Relaxed surfaces of HgS2 (Pbca)

Miller indices refer to the conventional cell with roughly a = 7.6 Å, b = 7.3 Å, c = 5.6 Å. A slab's termination, or an adsorbate's site, needn't be the most stable one. Unless it was free, the lattice is the bulk crystal's, which may come from another functional.

A (100) slab (8 Hg and 16 S atoms), relaxed in r2SCAN with the first 12 atoms held:
24
Lattice="5.5976 0 0 0 7.3132 0 0 0 26.7989" pbc="T T F"
S 3.366 0.577 10.85
S 0.567 3.08 10.85
Hg 0 0 11.51
Hg 2.799 3.657 11.51
S 5.031 4.233 12.169
S 2.232 6.737 12.169
S 5.031 0.577 14.63
S 2.232 3.08 14.63
Hg 2.799 0 15.289
Hg 0 3.657 15.289
S 3.366 4.233 15.949
S 0.567 6.737 15.949
S 4.994 0.568 7.147
S 2.195 3.089 7.147
Hg 2.782 0.118 7.941
Hg 5.581 3.539 7.941
S 3.345 4.228 8.465
S 0.546 6.742 8.465
S 3.345 0.571 18.334
S 0.546 3.085 18.334
Hg 2.782 3.774 18.858
Hg 5.581 7.195 18.858
S 4.994 4.224 19.652
S 2.195 6.746 19.652

A (100) slab (8 Hg and 16 S atoms), relaxed in r2SCAN with the first 12 atoms held:
24
Lattice="5.5976 0 0 0 7.3132 0 0 0 26.7989" pbc="T T F"
S 4.994 0.568 5.897
S 2.195 3.089 5.897
Hg 2.782 0.118 6.691
Hg 5.581 3.539 6.691
S 3.345 4.228 7.215
S 0.546 6.742 7.215
S 3.366 0.577 9.6
S 0.567 3.08 9.6
Hg 0 0 10.26
Hg 2.799 3.657 10.26
S 5.031 4.233 10.919
S 2.232 6.737 10.919
S 4.987 0.631 13.322
S 2.188 3.026 13.322
Hg 2.74 0.262 14.158
Hg 5.539 3.394 14.158
S 3.33 4.331 14.458
S 0.531 6.639 14.458
S 3.324 0.639 16.999
S 0.525 3.018 16.999
Hg 2.73 3.979 17.258
Hg 5.529 6.99 17.258
S 4.955 4.267 18.173
S 2.156 6.703 18.173

A (100) slab with CO added as an adsorbate (1 C, 16 Hg, 1 O and 32 S atoms), relaxed in r2SCAN with the first 24 atoms held:
50
Lattice="5.5976 7.3132 0 -5.5976 7.3132 0 0 0 26.7989" pbc="T T F"
S 2.195 3.089 5.897
S -0.604 7.881 5.897
S 4.994 7.881 5.897
S 2.195 10.402 5.897
Hg -0.017 3.539 6.691
Hg -2.816 7.431 6.691
Hg 2.782 7.431 6.691
Hg -0.017 10.852 6.691
S -2.253 4.228 7.215
S -5.052 6.742 7.215
S 0.546 6.742 7.215
S -2.253 11.541 7.215
S 0.567 3.08 9.6
S -2.232 7.89 9.6
S 3.366 7.89 9.6
S 0.567 10.393 9.6
Hg 0 0 10.26
Hg -2.799 3.657 10.26
Hg 2.799 3.657 10.26
Hg 0 7.313 10.26
S -0.567 4.233 10.919
S -3.366 6.737 10.919
S 2.232 6.737 10.919
S -0.567 11.546 10.919
S 2.197 3.021 13.335
S -0.596 7.937 13.319
S 4.996 7.934 13.318
S 2.198 10.331 13.335
Hg -2.844 7.527 14.116
Hg 2.754 7.527 14.136
Hg -0.047 3.398 14.158
Hg -0.047 10.722 14.154
S -2.26 4.305 14.496
S -5.059 6.628 14.457
S 0.535 6.63 14.467
S -2.263 11.618 14.501
S 0.538 3.022 17.035
S -2.257 7.941 16.973
S 3.334 7.943 16.978
S 0.538 10.344 17.019
Hg 2.75 3.943 17.324
Hg -2.849 3.956 17.313
Hg -0.043 7.017 17.274
Hg -0.055 14.303 17.277
S -0.626 4.28 18.208
S -3.419 6.721 18.184
S 2.174 6.726 18.195
S -0.622 11.595 18.205
C 4.983 7.788 20.374
O -0.551 1.416 20.989

A (100) slab (16 Hg and 32 S atoms), relaxed in HSE06+D4 with the first 24 atoms held:
48
Lattice="5.5976 7.3132 0 -5.5976 7.3132 0 0 0 26.7989" pbc="T T F"
S 2.195 3.089 5.897
S -0.604 7.881 5.897
S 4.994 7.881 5.897
S 2.195 10.402 5.897
Hg -0.017 3.539 6.691
Hg -2.816 7.431 6.691
Hg 2.782 7.431 6.691
Hg -0.017 10.852 6.691
S -2.253 4.228 7.215
S -5.052 6.742 7.215
S 0.546 6.742 7.215
S -2.253 11.541 7.215
S 0.567 3.08 9.6
S -2.232 7.89 9.6
S 3.366 7.89 9.6
S 0.567 10.393 9.6
Hg 0 0 10.26
Hg -2.799 3.657 10.26
Hg 2.799 3.657 10.26
Hg 0 7.313 10.26
S -0.567 4.233 10.919
S -3.366 6.737 10.919
S 2.232 6.737 10.919
S -0.567 11.546 10.919
S 2.19 2.993 13.204
S -0.608 7.977 13.204
S 4.989 7.977 13.204
S 2.19 10.306 13.204
Hg -0.067 3.351 14.026
Hg -2.865 7.619 14.026
Hg 2.732 7.619 14.026
Hg -0.067 10.664 14.026
S -2.26 4.343 14.26
S -5.059 6.627 14.26
S 0.539 6.627 14.26
S -2.26 11.656 14.26
S 0.539 3.018 16.77
S -2.259 7.952 16.77
S 3.338 7.952 16.77
S 0.539 10.331 16.77
Hg -2.868 4.031 16.96
Hg 2.729 4.031 16.96
Hg -0.069 6.939 16.96
Hg -0.069 14.252 16.96
S -0.641 4.294 17.889
S -3.439 6.676 17.889
S 2.158 6.676 17.889
S -0.641 11.607 17.889
